Relaxed structures from a DFT study of an adlayer of CN on Si-terminated NbSi2(10-12)

They can include metastable forms and reference structures, such as a clean host or a free molecule. Learned potentials proposed many of the starting structures, and made any amorphous part.

A slab (C20N20Nb27Si60), relaxed in rev-vdW-DF2 with the first 45 atoms held:
127
Lattice="14.3393 0 0 -4.658 10.7008 0 0 0 25" pbc="T T F"
Si 10.837 1.617 6
Si 6.56 2.243 6.037
Si -0.275 5.184 6
Si 9.787 5.81 6.037
Si 2.952 8.751 6
Si -1.325 9.377 6.037
Si 13.782 0.504 6.487
Si 2.67 4.071 6.487
Si 5.897 7.638 6.487
Nb 8.364 0.541 6.881
Si 4.105 1.081 6.863
Nb 11.592 4.108 6.881
Si 7.332 4.648 6.863
Nb 0.479 7.674 6.881
Si 10.559 8.215 6.863
Nb 0.284 2.986 7.313
Nb 3.511 6.553 7.313
Nb 6.738 10.12 7.313
Nb 1.702 0.082 7.744
Nb 4.929 3.648 7.744
Nb 8.156 7.215 7.744
Si 9.119 3.031 7.763
Si -1.993 6.598 7.763
Si 1.234 10.165 7.763
Si 12.238 1.901 8.138
Si 1.126 5.468 8.138
Si 4.353 9.035 8.138
Si 6.803 2.023 8.588
Si 2.526 2.649 8.626
Si 10.03 5.59 8.588
Si 5.753 6.216 8.626
Si -1.082 9.157 8.588
Si 8.981 9.783 8.626
Si 9.748 0.911 9.076
Si -1.364 4.478 9.076
Si 1.863 8.045 9.076
Nb 4.331 0.947 9.47
Si 0.071 1.487 9.451
Nb 7.558 4.514 9.47
Si 3.298 5.054 9.451
Nb 10.785 8.081 9.47
Si 6.525 8.621 9.451
Nb 10.589 3.393 9.901
Nb -0.523 6.96 9.901
Nb 2.704 10.526 9.901
Nb 11.965 0.492 10.326
Nb 0.905 4.041 10.329
Nb 4.108 7.643 10.344
Si 5.109 3.504 10.393
Si 8.354 6.987 10.376
Si -2.782 10.547 10.359
Si 11.429 5.896 10.695
Si 8.233 2.312 10.762
Si 0.337 9.406 10.754
Si 12.829 2.951 11.114
Si 9.21 9.56 11.117
Si 6.025 6.062 11.196
Si 1.766 6.598 11.213
Si 4.933 10.129 11.242
Si 2.91 2.482 11.279
Si 5.85 1.261 11.478
Si -2.175 8.428 11.54
Si 8.976 4.852 11.582
Si -0.793 5.302 11.879
Nb 6.859 8.583 12.001
Nb 0.381 1.308 12.139
Si 10.3 1.889 12.078
Nb 3.576 4.947 12.14
Si 2.461 8.916 12.104
Nb 9.966 7.366 12.443
Nb 3.351 0.121 12.556
Nb 6.648 3.872 12.692
Si 12.149 0.182 12.938
Nb 7.931 0.785 12.889
Si 0.861 3.804 12.906
Nb 11.294 4.462 12.943
Nb -0.141 7.815 12.86
C 5.565 0.938 13.336
C 5.439 5.342 13.503
C 1.756 1.438 13.668
Si 4.995 9.449 13.695
Si -3.83 9.679 13.731
N 13.753 0.086 13.795
Si 3.91 2.717 13.763
C -0.738 4.598 13.783
N 4.625 6.249 13.766
C 13.249 1.378 13.883
N 5.534 2.288 13.921
C 10.254 2.725 13.872
Si 8.067 5.588 13.925
C 9.88 5.736 13.919
C 7.319 7.725 13.86
C 1.595 8.623 13.87
C -1.412 9.355 13.987
C 2.074 4.597 14.1
N 11.091 6.329 14.137
N 2.795 1.481 14.364
N 3.29 4.151 14.418
N -0.405 5.908 14.498
Si 8.54 3.059 14.562
N 11.324 3.152 14.608
N 2.217 7.551 14.631
Si 1.24 10.28 14.581
Si 13.01 2.977 14.741
Si 3.995 7.575 14.706
N -1.284 8.295 14.676
N 7.456 7.016 14.847
Si 1.329 6.054 15.031
N 7.483 0.328 15.075
Si -1.872 6.738 15.127
C 5.777 10.331 15.159
C 7.827 1.485 15.258
C -3.666 9.502 15.581
N 10.985 0.235 15.997
C 8.845 4 16.146
C 0.302 10.381 16.157
C -0.518 3.051 16.382
C 4.533 7.263 16.43
N -3.68 9.217 16.712
C 1.404 5.987 16.854
C -2.134 6.378 16.881
N 8.947 4.701 17.074
N -0.271 10.461 17.168
N 0.235 3.023 17.271
N 4.945 7.128 17.512
N -2.255 6.017 17.98
N 1.445 6.066 18.015
